Relaxed structures from a DFT study of AlMe2Cl adsorbed on Ge(100)-(2×1), with one Cl on each dimer atom

They can include metastable forms and reference structures, such as a clean host or a free molecule. Learned potentials proposed many of the starting structures, and made any amorphous part.

A slab (AlC2Cl9Ge56H22), relaxed in r2SCAN+rVV10 with the first 32 atoms held:
90
Lattice="11.3135 0 0 0 11.3135 0 0 0 32" pbc="T T F"
H 3.676 0.848 5.005
H 9.331 0.846 5
H 4.809 1.98 5.005
H 10.467 1.982 5
H 0.846 3.675 5
H 6.505 3.676 5.005
H 1.982 4.811 5
H 7.637 4.809 5.005
H 3.675 6.503 5
H 9.333 6.505 5.005
H 4.811 7.639 5
H 10.465 7.637 5.005
H 0.848 9.333 5.005
H 6.503 9.331 5
H 1.98 10.465 5.005
H 7.639 10.467 5
Ge 2.828 0 5.937
Ge 8.485 0 5.937
Ge 0 2.828 5.937
Ge 5.657 2.828 5.937
Ge 2.828 5.657 5.937
Ge 8.485 5.657 5.937
Ge 0 8.485 5.937
Ge 5.657 8.485 5.937
Ge 1.414 1.414 7.351
Ge 7.071 1.414 7.351
Ge 4.243 4.243 7.351
Ge 9.899 4.243 7.351
Ge 1.414 7.071 7.351
Ge 7.071 7.071 7.351
Ge 4.243 9.899 7.351
Ge 9.899 9.899 7.351
Ge 11.298 0.015 8.754
Ge 8.501 2.812 8.753
Ge 2.813 2.853 8.758
Ge 0.024 5.642 8.756
Ge 5.634 5.68 8.761
Ge 2.851 8.462 8.761
Ge 8.461 8.501 8.758
Ge 5.672 11.29 8.756
Ge 4.241 1.412 10.092
Ge 7.068 4.245 10.092
Ge 9.902 7.072 10.092
Ge 1.417 9.896 10.093
Ge 9.899 1.414 10.225
Ge 1.444 4.276 10.243
Ge 7.037 9.869 10.243
Ge 4.242 7.071 10.259
Ge 5.656 2.829 11.466
Ge 8.485 5.657 11.464
Ge 0.006 8.481 11.469
Ge 2.832 11.308 11.468
Ge 0.02 2.85 11.643
Ge 8.464 11.294 11.642
Ge 2.845 5.684 11.753
Ge 5.629 8.468 11.753
Ge 1.469 1.383 12.956
Ge 7.015 1.443 12.963
Ge 9.87 4.299 12.963
Ge 7.144 6.981 13.048
Ge 9.93 9.845 12.956
Ge 4.332 4.17 13.05
Ge 1.353 7.18 13.067
Ge 4.133 9.961 13.065
Ge 5.142 0.529 14.245
Ge 3.345 2.283 14.243
Ge 8.061 3.252 14.208
Ge 10.783 6.172 14.246
Ge 9.029 7.969 14.243
Ge 0.42 10.894 14.202
Ge 6.293 5.022 14.273
Ge 2.182 9.132 14.332
Cl 4.261 7.067 14.903
Cl 11.119 0.195 16.167
Cl 8.63 2.681 16.201
Cl 5.674 0.1 16.285
Cl 2.822 2.716 16.285
Cl 11.205 5.638 16.287
Cl 8.591 8.491 16.283
Cl 6.176 5.141 16.535
Cl 2.305 9.003 16.515
Al 4.46 6.854 17.131
H 2.445 5.265 17.314
H 6.059 8.861 17.338
C 3.102 5.79 18.005
C 5.52 8.206 18.02
H 2.477 6.432 18.633
H 4.872 8.835 18.639
H 3.558 5.039 18.658
H 6.256 7.744 18.685

A slab (AlC2Cl9Ge56H22), relaxed in r2SCAN+rVV10 with the first 32 atoms held:
90
Lattice="11.3135 0 0 0 11.3135 0 0 0 32" pbc="T T F"
H 3.676 0.848 5.005
H 9.331 0.846 5
H 4.809 1.98 5.005
H 10.467 1.982 5
H 0.846 3.675 5
H 6.505 3.676 5.005
H 1.982 4.811 5
H 7.637 4.809 5.005
H 3.675 6.503 5
H 9.333 6.505 5.005
H 4.811 7.639 5
H 10.465 7.637 5.005
H 0.848 9.333 5.005
H 6.503 9.331 5
H 1.98 10.465 5.005
H 7.639 10.467 5
Ge 2.828 0 5.937
Ge 8.485 0 5.937
Ge 0 2.828 5.937
Ge 5.657 2.828 5.937
Ge 2.828 5.657 5.937
Ge 8.485 5.657 5.937
Ge 0 8.485 5.937
Ge 5.657 8.485 5.937
Ge 1.414 1.414 7.351
Ge 7.071 1.414 7.351
Ge 4.243 4.243 7.351
Ge 9.899 4.243 7.351
Ge 1.414 7.071 7.351
Ge 7.071 7.071 7.351
Ge 4.243 9.899 7.351
Ge 9.899 9.899 7.351
Ge 11.298 0.023 8.756
Ge 2.807 2.85 8.761
Ge 8.509 2.812 8.754
Ge 0.022 5.635 8.761
Ge 5.634 5.672 8.757
Ge 2.843 8.465 8.758
Ge 8.47 8.499 8.757
Ge 5.672 11.297 8.756
Ge 4.243 1.42 10.097
Ge 7.076 4.244 10.089
Ge 9.908 7.071 10.099
Ge 1.413 9.903 10.097
Ge 9.925 1.44 10.237
Ge 4.207 7.038 10.238
Ge 7.069 9.896 10.228
Ge 1.419 4.246 10.257
Ge 2.823 0.01 11.476
Ge 5.653 2.844 11.465
Ge 8.495 5.648 11.469
Ge 0.016 8.478 11.475
Ge 8.504 0.017 11.643
Ge 5.63 8.458 11.641
Ge 0.016 2.852 11.736
Ge 2.804 5.643 11.754
Ge 7.041 1.477 12.949
Ge 7.096 7.004 12.956
Ge 4.168 9.912 12.963
Ge 9.958 9.866 12.954
Ge 1.484 1.351 13.063
Ge 4.314 4.167 13.067
Ge 9.842 4.329 13.058
Ge 1.313 7.127 13.083
Ge 5.236 0.409 14.176
Ge 3.475 2.186 14.247
Ge 8.908 8.052 14.18
Ge 7.959 3.333 14.253
Ge 6.208 5.137 14.268
Ge 10.663 6.283 14.308
Ge 2.306 9.012 14.28
Ge 0.507 10.772 14.261
Cl 2.323 5.112 15.33
Cl 8.333 8.664 16.158
Cl 5.816 11.164 16.169
Cl 8.404 2.764 16.279
Cl 5.814 5.681 16.308
Cl 2.849 8.621 16.323
Cl 11.278 11.262 16.285
Cl 3.36 2.235 16.501
Cl 10.689 6.046 16.456
H 11.249 2.913 16.891
Al 2.131 4.184 17.336
C 0.492 3.243 17.77
H 0.737 2.347 18.352
H 11.126 3.848 18.375
H 3.427 6.094 18.422
C 3.291 5.032 18.643
H 4.286 4.584 18.671
H 2.866 4.953 19.647

A slab (AlC2Cl9Ge56H22), relaxed in r2SCAN+rVV10 with the first 32 atoms held:
90
Lattice="11.3135 0 0 0 11.3135 0 0 0 32" pbc="T T F"
H 3.676 0.848 5.005
H 9.331 0.846 5
H 4.809 1.98 5.005
H 10.467 1.982 5
H 0.846 3.675 5
H 6.505 3.676 5.005
H 1.982 4.811 5
H 7.637 4.809 5.005
H 3.675 6.503 5
H 9.333 6.505 5.005
H 4.811 7.639 5
H 10.465 7.637 5.005
H 0.848 9.333 5.005
H 6.503 9.331 5
H 1.98 10.465 5.005
H 7.639 10.467 5
Ge 2.828 0 5.937
Ge 8.485 0 5.937
Ge 0 2.828 5.937
Ge 5.657 2.828 5.937
Ge 2.828 5.657 5.937
Ge 8.485 5.657 5.937
Ge 0 8.485 5.937
Ge 5.657 8.485 5.937
Ge 1.414 1.414 7.351
Ge 7.071 1.414 7.351
Ge 4.243 4.243 7.351
Ge 9.899 4.243 7.351
Ge 1.414 7.071 7.351
Ge 7.071 7.071 7.351
Ge 4.243 9.899 7.351
Ge 9.899 9.899 7.351
Ge 11.293 0.019 8.757
Ge 2.808 2.848 8.755
Ge 8.507 2.808 8.757
Ge 0.019 5.637 8.759
Ge 5.637 5.679 8.756
Ge 2.847 8.466 8.759
Ge 8.466 8.504 8.757
Ge 5.676 11.293 8.758
Ge 4.24 1.414 10.089
Ge 7.075 4.248 10.087
Ge 9.898 7.071 10.093
Ge 1.411 9.898 10.094
Ge 9.901 1.413 10.246
Ge 1.415 4.24 10.244
Ge 4.242 7.072 10.245
Ge 7.072 9.898 10.243
Ge 2.824 0.002 11.466
Ge 5.656 2.835 11.45
Ge 8.485 5.658 11.47
Ge 11.309 8.484 11.467
Ge 0.004 2.825 11.703
Ge 2.827 5.655 11.697
Ge 5.659 8.486 11.7
Ge 8.488 11.308 11.698
Ge 1.478 1.339 13.02
Ge 7.006 1.487 12.987
Ge 4.314 4.178 13
Ge 9.839 4.305 13.008
Ge 7.135 7.009 13.015
Ge 1.349 7.134 13.005
Ge 9.966 9.835 13.017
Ge 4.168 9.961 13.005
Ge 5.127 0.537 14.232
Ge 3.33 2.336 14.281
Ge 7.963 3.349 14.256
Ge 6.181 5.133 14.265
Ge 10.792 6.178 14.264
Ge 9.01 7.96 14.27
Ge 2.309 8.993 14.275
Ge 0.521 10.784 14.287
Cl 2.742 2.993 16.231
Cl 2.881 8.378 16.246
Cl 5.929 11.121 16.153
Cl 11.256 0.011 16.278
Cl 8.479 2.811 16.271
Cl 5.673 5.639 16.29
Cl 11.291 5.667 16.289
Cl 8.506 8.445 16.302
H 5.434 2.832 17.708
Cl 3.013 0.055 18.31
Al 5.093 0.441 18.576
C 5.601 2.315 18.657
H 5.836 9.313 18.844
H 6.652 2.45 18.92
H 7.221 10.394 19.04
C 6.157 10.273 19.256
H 5.002 2.844 19.405
H 6.059 10.203 20.344

A slab (AlC2Cl9Ge56H22), relaxed in r2SCAN+rVV10 with the first 32 atoms held:
90
Lattice="11.3135 0 0 0 11.3135 0 0 0 32" pbc="T T F"
H 3.676 0.848 5.005
H 9.331 0.846 5
H 4.809 1.98 5.005
H 10.467 1.982 5
H 0.846 3.675 5
H 6.505 3.676 5.005
H 1.982 4.811 5
H 7.637 4.809 5.005
H 3.675 6.503 5
H 9.333 6.505 5.005
H 4.811 7.639 5
H 10.465 7.637 5.005
H 0.848 9.333 5.005
H 6.503 9.331 5
H 1.98 10.465 5.005
H 7.639 10.467 5
Ge 2.828 0 5.937
Ge 8.485 0 5.937
Ge 0 2.828 5.937
Ge 5.657 2.828 5.937
Ge 2.828 5.657 5.937
Ge 8.485 5.657 5.937
Ge 0 8.485 5.937
Ge 5.657 8.485 5.937
Ge 1.414 1.414 7.351
Ge 7.071 1.414 7.351
Ge 4.243 4.243 7.351
Ge 9.899 4.243 7.351
Ge 1.414 7.071 7.351
Ge 7.071 7.071 7.351
Ge 4.243 9.899 7.351
Ge 9.899 9.899 7.351
Ge 11.297 0.025 8.756
Ge 8.51 2.812 8.755
Ge 2.803 2.851 8.759
Ge 0.022 5.631 8.759
Ge 5.639 5.672 8.757
Ge 2.843 8.468 8.757
Ge 8.472 8.495 8.757
Ge 5.667 11.3 8.757
Ge 4.232 1.423 10.099
Ge 7.079 4.241 10.094
Ge 9.908 7.061 10.099
Ge 1.411 9.906 10.095
Ge 9.927 1.443 10.243
Ge 4.213 7.042 10.233
Ge 7.069 9.896 10.22
Ge 1.414 4.241 10.258
Ge 2.808 0.019 11.482
Ge 5.642 2.849 11.464
Ge 8.503 5.638 11.481
Ge 0.021 8.469 11.465
Ge 8.5 0.014 11.637
Ge 5.636 8.464 11.639
Ge 2.81 5.642 11.736
Ge 0.016 2.848 11.755
Ge 7.032 1.474 12.935
Ge 9.957 9.857 12.936
Ge 7.099 7.002 12.952
Ge 4.173 9.926 12.951
Ge 1.479 1.348 13.101
Ge 4.304 4.178 13.069
Ge 9.836 4.318 13.101
Ge 1.341 7.128 13.072
Ge 5.231 0.417 14.182
Ge 8.905 8.056 14.184
Ge 3.484 2.199 14.258
Ge 7.918 3.323 14.257
Ge 6.206 5.146 14.268
Ge 10.686 6.31 14.285
Ge 2.321 9.026 14.265
Ge 0.496 10.735 14.258
H 0.378 3.267 14.814
Cl 2.715 5.537 15.347
C 0.311 3.125 15.899
H 0.482 2.069 16.106
H 10.603 3.351 16.199
Cl 8.32 8.622 16.172
Cl 5.775 11.169 16.184
Cl 8.122 2.71 16.314
Cl 5.968 5.697 16.332
Cl 2.879 8.789 16.328
Cl 11.204 10.929 16.32
Cl 3.413 2.48 16.471
Cl 10.955 6.221 16.467
Al 1.618 4.271 16.772
C 1.96 4.64 18.643
H 3.007 4.915 18.797
H 1.349 5.461 19.023
H 1.755 3.764 19.265

A slab (AlC2Cl9Ge56H22), relaxed in r2SCAN+rVV10 with the first 32 atoms held:
90
Lattice="11.3135 0 0 0 11.3135 0 0 0 32" pbc="T T F"
H 3.676 0.848 5.005
H 9.331 0.846 5
H 4.809 1.98 5.005
H 10.467 1.982 5
H 0.846 3.675 5
H 6.505 3.676 5.005
H 1.982 4.811 5
H 7.637 4.809 5.005
H 3.675 6.503 5
H 9.333 6.505 5.005
H 4.811 7.639 5
H 10.465 7.637 5.005
H 0.848 9.333 5.005
H 6.503 9.331 5
H 1.98 10.465 5.005
H 7.639 10.467 5
Ge 2.828 0 5.937
Ge 8.485 0 5.937
Ge 0 2.828 5.937
Ge 5.657 2.828 5.937
Ge 2.828 5.657 5.937
Ge 8.485 5.657 5.937
Ge 0 8.485 5.937
Ge 5.657 8.485 5.937
Ge 1.414 1.414 7.351
Ge 7.071 1.414 7.351
Ge 4.243 4.243 7.351
Ge 9.899 4.243 7.351
Ge 1.414 7.071 7.351
Ge 7.071 7.071 7.351
Ge 4.243 9.899 7.351
Ge 9.899 9.899 7.351
Ge 11.293 0.02 8.757
Ge 2.808 2.848 8.756
Ge 8.506 2.808 8.755
Ge 0.02 5.637 8.758
Ge 5.638 5.676 8.757
Ge 2.847 8.467 8.758
Ge 8.466 8.505 8.757
Ge 5.677 11.293 8.759
Ge 4.243 1.416 10.092
Ge 7.074 4.24 10.089
Ge 9.898 7.071 10.092
Ge 1.412 9.901 10.095
Ge 9.899 1.414 10.243
Ge 1.414 4.241 10.244
Ge 4.242 7.072 10.24
Ge 7.072 9.899 10.245
Ge 2.827 0.004 11.466
Ge 5.66 2.828 11.462
Ge 8.486 5.654 11.463
Ge 11.308 8.487 11.468
Ge 8.485 0.003 11.701
Ge 11.309 2.829 11.699
Ge 2.835 5.651 11.693
Ge 5.662 8.478 11.695
Ge 1.476 1.354 13.014
Ge 7.01 1.485 13.012
Ge 4.336 4.196 13.003
Ge 9.827 4.302 13.011
Ge 7.12 6.979 13.006
Ge 1.35 7.128 12.998
Ge 9.958 9.836 13.018
Ge 4.184 9.963 12.999
Ge 3.364 2.32 14.238
Ge 8.992 7.951 14.248
Ge 2.309 9.003 14.242
Ge 5.135 0.522 14.257
Ge 7.927 3.386 14.255
Ge 6.155 5.159 14.324
Ge 10.789 6.179 14.254
Ge 0.525 10.788 14.266
C 5.716 5.601 16.183
H 4.965 6.392 16.177
Cl 2.884 2.889 16.271
Cl 8.428 2.887 16.297
Cl 0.008 5.671 16.281
Cl 8.425 8.413 16.278
Cl 2.866 8.47 16.262
Cl 0.017 11.299 16.294
Cl 5.637 11.309 16.282
H 5.333 4.696 16.657
H 6.634 5.939 16.667
H 2.859 5.862 17.962
Cl 5.554 8.286 18.766
C 3.321 5.583 18.912
H 3.288 4.496 19.005
Al 5.12 6.255 19.048
Cl 6.72 5.053 19.662
H 2.696 6.006 19.703

A slab (AlC2Cl9Ge56H22), relaxed in r2SCAN+rVV10 with the first 32 atoms held:
90
Lattice="11.3135 0 0 0 11.3135 0 0 0 32" pbc="T T F"
H 3.676 0.848 5.005
H 9.331 0.846 5
H 4.809 1.98 5.005
H 10.467 1.982 5
H 0.846 3.675 5
H 6.505 3.676 5.005
H 1.982 4.811 5
H 7.637 4.809 5.005
H 3.675 6.503 5
H 9.333 6.505 5.005
H 4.811 7.639 5
H 10.465 7.637 5.005
H 0.848 9.333 5.005
H 6.503 9.331 5
H 1.98 10.465 5.005
H 7.639 10.467 5
Ge 2.828 0 5.937
Ge 8.485 0 5.937
Ge 0 2.828 5.937
Ge 5.657 2.828 5.937
Ge 2.828 5.657 5.937
Ge 8.485 5.657 5.937
Ge 0 8.485 5.937
Ge 5.657 8.485 5.937
Ge 1.414 1.414 7.351
Ge 7.071 1.414 7.351
Ge 4.243 4.243 7.351
Ge 9.899 4.243 7.351
Ge 1.414 7.071 7.351
Ge 7.071 7.071 7.351
Ge 4.243 9.899 7.351
Ge 9.899 9.899 7.351
Ge 11.291 0.016 8.753
Ge 2.816 2.841 8.755
Ge 8.5 2.803 8.759
Ge 0.01 5.647 8.755
Ge 5.641 5.679 8.754
Ge 2.853 8.47 8.759
Ge 8.46 8.509 8.761
Ge 5.682 11.289 8.762
Ge 4.25 1.406 10.098
Ge 7.073 4.248 10.091
Ge 9.889 7.08 10.099
Ge 1.407 9.896 10.091
Ge 9.865 1.372 10.242
Ge 1.413 4.244 10.215
Ge 4.284 7.105 10.242
Ge 7.07 9.899 10.265
Ge 5.677 2.817 11.469
Ge 8.461 5.678 11.472
Ge 11.291 8.509 11.472
Ge 2.839 11.292 11.467
Ge 11.287 2.81 11.625
Ge 2.847 5.682 11.625
Ge 5.7 8.489 11.766
Ge 8.48 11.268 11.765
Ge 1.425 1.343 12.934
Ge 4.312 4.231 12.936
Ge 9.838 4.28 12.928
Ge 1.376 7.132 12.928
Ge 7.021 1.484 13.075
Ge 7.209 7.033 13.112
Ge 9.933 9.759 13.113
Ge 4.17 9.947 13.075
Ge 10.865 6.106 14.145
Ge 4.984 0.672 14.17
Ge 3.219 2.437 14.151
Ge 6.168 5.13 14.249
Ge 0.523 10.803 14.246
Ge 7.981 3.403 14.255
Ge 2.249 8.99 14.256
Ge 9.115 7.853 14.445
Cl 5.798 8.696 15.619
Cl 8.264 11.137 15.641
Cl 0.231 5.428 16.091
Cl 2.712 2.945 16.18
Cl 0.282 0.062 16.314
Cl 8.546 3.155 16.321
Cl 5.603 5.37 16.319
Cl 2.484 8.425 16.324
C 9.023 7.933 16.405
Cl 5.084 0.566 16.483
H 8.008 7.726 16.736
H 9.361 8.909 16.748
H 9.691 7.162 16.786
Al 6.676 10.267 16.798
C 6.89 10.029 18.696
H 7.688 9.321 18.929
H 5.972 9.65 19.152
H 7.138 10.975 19.184

A slab (AlC2Cl9Ge56H22), relaxed in r2SCAN+rVV10 with the first 32 atoms held:
90
Lattice="11.3135 0 0 0 11.3135 0 0 0 32" pbc="T T F"
H 3.676 0.848 5.005
H 9.331 0.846 5
H 4.809 1.98 5.005
H 10.467 1.982 5
H 0.846 3.675 5
H 6.505 3.676 5.005
H 1.982 4.811 5
H 7.637 4.809 5.005
H 3.675 6.503 5
H 9.333 6.505 5.005
H 4.811 7.639 5
H 10.465 7.637 5.005
H 0.848 9.333 5.005
H 6.503 9.331 5
H 1.98 10.465 5.005
H 7.639 10.467 5
Ge 2.828 0 5.937
Ge 8.485 0 5.937
Ge 0 2.828 5.937
Ge 5.657 2.828 5.937
Ge 2.828 5.657 5.937
Ge 8.485 5.657 5.937
Ge 0 8.485 5.937
Ge 5.657 8.485 5.937
Ge 1.414 1.414 7.351
Ge 7.071 1.414 7.351
Ge 4.243 4.243 7.351
Ge 9.899 4.243 7.351
Ge 1.414 7.071 7.351
Ge 7.071 7.071 7.351
Ge 4.243 9.899 7.351
Ge 9.899 9.899 7.351
Ge 11.3 0.008 8.755
Ge 8.501 2.811 8.756
Ge 2.805 2.861 8.753
Ge 0.024 5.639 8.764
Ge 5.627 5.678 8.751
Ge 2.848 8.458 8.761
Ge 8.476 8.5 8.758
Ge 5.674 11.298 8.759
Ge 4.241 1.437 10.082
Ge 7.051 4.242 10.08
Ge 9.913 7.073 10.108
Ge 1.411 9.882 10.102
Ge 9.914 1.415 10.223
Ge 7.071 9.888 10.231
Ge 1.433 4.264 10.259
Ge 4.224 7.049 10.253
Ge 2.824 0.018 11.434
Ge 8.462 5.661 11.441
Ge 5.63 2.857 11.475
Ge 0.032 8.452 11.518
Ge 8.495 0.001 11.656
Ge 0.018 2.831 11.676
Ge 5.658 8.457 11.672
Ge 2.848 5.639 11.777
Ge 7.023 1.483 12.935
Ge 4.188 9.964 12.932
Ge 1.498 1.369 12.999
Ge 9.808 4.282 12.951
Ge 7.09 6.956 13.008
Ge 9.961 9.853 12.985
Ge 4.345 4.182 13.117
Ge 1.402 7.133 13.147
Ge 5.2 0.478 14.188
Ge 7.936 3.346 14.219
Ge 10.696 6.193 14.176
Ge 8.945 7.997 14.208
Ge 0.498 10.833 14.24
Ge 3.404 2.228 14.282
Ge 2.332 9.121 14.268
Ge 6.199 5.144 14.402
Cl 2.667 5.753 15.829
Cl 8.466 2.696 16.214
Cl 5.875 11.276 16.166
Cl 10.662 5.408 16.311
C 5.996 5.577 16.295
Cl 8.489 8.44 16.273
Cl 3.066 9.096 16.294
Cl 11.251 11.311 16.26
Cl 2.932 2.378 16.37
H 5.444 6.508 16.402
H 6.995 5.678 16.719
H 5.459 4.767 16.787
Al 1.325 5.953 17.531
H 0.48 8.38 17.564
C 0.846 7.657 18.296
Cl 1.473 4.306 18.837
H 1.67 8.128 18.836
H 0.042 7.476 19.015

The free adsorbate (AlC2ClH6), relaxed in r2SCAN+rVV10:
10
AlC2ClH6
Al 0.068 -0.055 -0.602
C -1.182 -1.243 0.282
H -0.873 -2.286 0.166
H -2.177 -1.17 -0.165
H -1.278 -1.042 1.351
C 1.143 1.3 0.271
H 0.517 2.148 0.57
H 1.934 1.69 -0.37
H 1.6 0.921 1.189
Cl 0.249 -0.262 -2.693
